Relaxed point defects in Mg3CdS4 (P-43m)

Each is one defect in a periodic cell, named by the atoms that it adds and removes. Nearby atoms may have rearranged, and its site needn't be the most stable one. Unless it was free, the lattice is the bulk crystal's, which may come from another functional.

Tl in place of one Cd atom (Cd5Mg18S24Tl, charge +1), relaxed in r2SCAN:
48
Lattice="-5.7145 -5.7145 5.7145 -5.7145 5.7145 5.7145 -5.7145 0 -11.429" pbc="T T T"
S -7.186 1.472 -7.181
Mg -8.537 -2.828 -5.736
Cd -5.712 0.003 -5.696
Mg -8.543 2.834 -5.677
S -9.955 -4.239 -4.241
S -7.19 -1.466 -4.239
S -9.966 1.466 -4.25
Mg -5.715 -2.854 -2.861
Mg -8.569 0.007 -2.852
Mg -2.892 -0.027 -2.889
Mg -5.719 2.86 -2.855
Mg -11.452 -2.828 -2.825
Mg -11.395 2.834 -2.828
S -7.188 -4.234 -1.475
S -9.954 -1.47 -1.475
S -4.254 -1.459 -1.464
S -12.896 1.47 -1.47
S -7.19 1.48 -1.47
S -9.967 4.256 -1.464
Mg -8.573 -2.854 0
Cd -11.406 0.004 0.003
Cd -5.738 0.005 -0.008
Mg -8.574 2.86 0
S -9.959 -4.234 1.475
S -12.892 -1.458 1.462
S -7.191 -1.468 1.473
S -1.478 -1.474 1.475
S -9.959 1.48 1.47
S -4.251 1.47 1.469
S -7.179 4.259 1.461
Mg -5.694 -2.828 2.822
Mg -5.754 2.834 2.825
Mg -14.254 -0.028 2.888
Mg -8.578 0.007 2.85
Mg -2.886 0.032 2.883
S -7.191 -4.239 4.239
S -9.955 -1.468 4.237
S -4.243 -1.475 4.242
S -7.181 1.467 4.248
S -4.236 4.237 4.234
Mg -8.608 -2.829 5.736
Cd -11.431 0.003 5.693
Cd -5.714 -0.001 5.711
Mg -8.602 2.835 5.676
Tl -5.713 5.712 5.711
S -7.185 -1.473 7.182
S -9.96 1.471 7.179
Mg -8.544 0.032 8.542

Tl in place of one Cd atom (Cd5Mg18S24Tl, charge -1), relaxed in r2SCAN:
48
Lattice="-5.7145 -5.7145 5.7145 -5.7145 5.7145 5.7145 -5.7145 0 -11.429" pbc="T T T"
S -7.163 1.417 -7.229
Cd -5.693 -0.029 -5.795
Mg -8.554 -2.831 -5.695
Mg -8.546 2.794 -5.743
S -7.131 -1.431 -4.258
S -9.959 1.449 -4.249
S -9.754 -4.051 -4.029
Mg -5.731 -2.865 -2.853
Mg -14.274 -0.045 -2.86
Mg -8.573 -0.018 -2.874
Mg -2.913 0.016 -2.924
Mg -11.416 -2.826 -2.834
Mg -11.456 2.785 -2.829
S -4.224 -1.502 -1.498
S -7.185 1.467 -1.501
S -9.938 4.191 -1.492
S -7.157 -4.236 -1.41
S -9.976 -1.41 -1.43
S -12.919 1.416 -1.416
Cd -5.688 -0.006 -0.083
Mg -8.582 -2.831 -0.007
Mg -8.578 2.814 -0.005
Cd -11.462 -0.013 0.059
S -10.014 -4.238 1.387
S -7.183 -1.399 1.401
S -4.239 1.421 1.403
S -12.931 -1.497 1.483
S -9.974 1.464 1.484
S -7.219 4.196 1.481
Mg -11.428 -2.863 2.837
Mg -5.747 -2.81 2.814
Mg -2.886 -0.045 2.85
Mg -5.701 2.788 2.818
Mg -14.256 0.012 2.9
Mg -8.585 -0.018 2.857
S -7.443 -4.01 3.983
S -4.087 4.023 4.071
S -10.037 -1.422 4.241
S -7.203 1.453 4.235
S -4.28 -1.478 4.268
Tl -5.745 -5.662 5.689
Mg -8.614 -2.814 5.683
Cd -5.723 0.005 5.706
Mg -8.615 2.792 5.738
Cd -11.474 -0.019 5.776
S -7.164 -1.475 7.15
S -10.005 1.419 7.22
S -7.356 4.021 7.352

Tl in place of one Cd atom (Cd5Mg18S24Tl, atomic moments summing to 0.7 μB), loosely relaxed in r2SCAN:
48
Lattice="-5.7145 -5.7145 5.7145 -5.7145 5.7145 5.7145 -5.7145 0 -11.429" pbc="T T T"
S -7.167 1.452 -7.204
Mg -8.547 -2.823 -5.709
Cd -5.697 -0.003 -5.741
Mg -8.541 2.826 -5.715
S -7.159 -1.439 -4.246
S -9.96 1.474 -4.247
S -9.865 -4.149 -4.147
Mg -5.719 -2.85 -2.854
Mg -14.262 -0.001 -2.873
Mg -8.569 0.008 -2.86
Mg -2.889 0.005 -2.892
Mg -11.427 -2.821 -2.833
Mg -11.43 2.823 -2.827
S -4.234 -1.473 -1.478
S -9.961 -1.433 -1.451
S -7.183 1.481 -1.479
S -9.95 4.233 -1.478
S -7.17 -4.23 -1.441
S -12.907 1.451 -1.439
Mg -8.573 -2.836 0
Cd -11.433 0.002 0.032
Cd -5.71 0.002 -0.038
Mg -8.573 2.849 0
S -9.977 -4.23 1.441
S -7.183 -1.431 1.448
S -4.24 1.45 1.438
S -12.911 -1.47 1.475
S -9.964 1.48 1.478
S -7.195 4.236 1.475
Mg -5.721 -2.821 2.831
Mg -5.718 2.822 2.824
Mg -11.429 -2.85 2.852
Mg -14.258 0.005 2.891
Mg -8.577 0.008 2.858
Mg -2.883 -0.001 2.87
S -7.283 -4.149 4.147
S -9.986 -1.441 4.243
S -7.187 1.474 4.246
S -4.156 4.139 4.151
S -4.261 -1.469 4.26
Tl -5.713 -5.713 5.71
Mg -8.599 -2.823 5.71
Cd -11.445 -0.003 5.736
Cd -5.714 0.014 5.711
Mg -8.604 2.826 5.715
S -7.168 -1.466 7.165
S -9.979 1.452 7.203
S -7.272 4.144 7.273
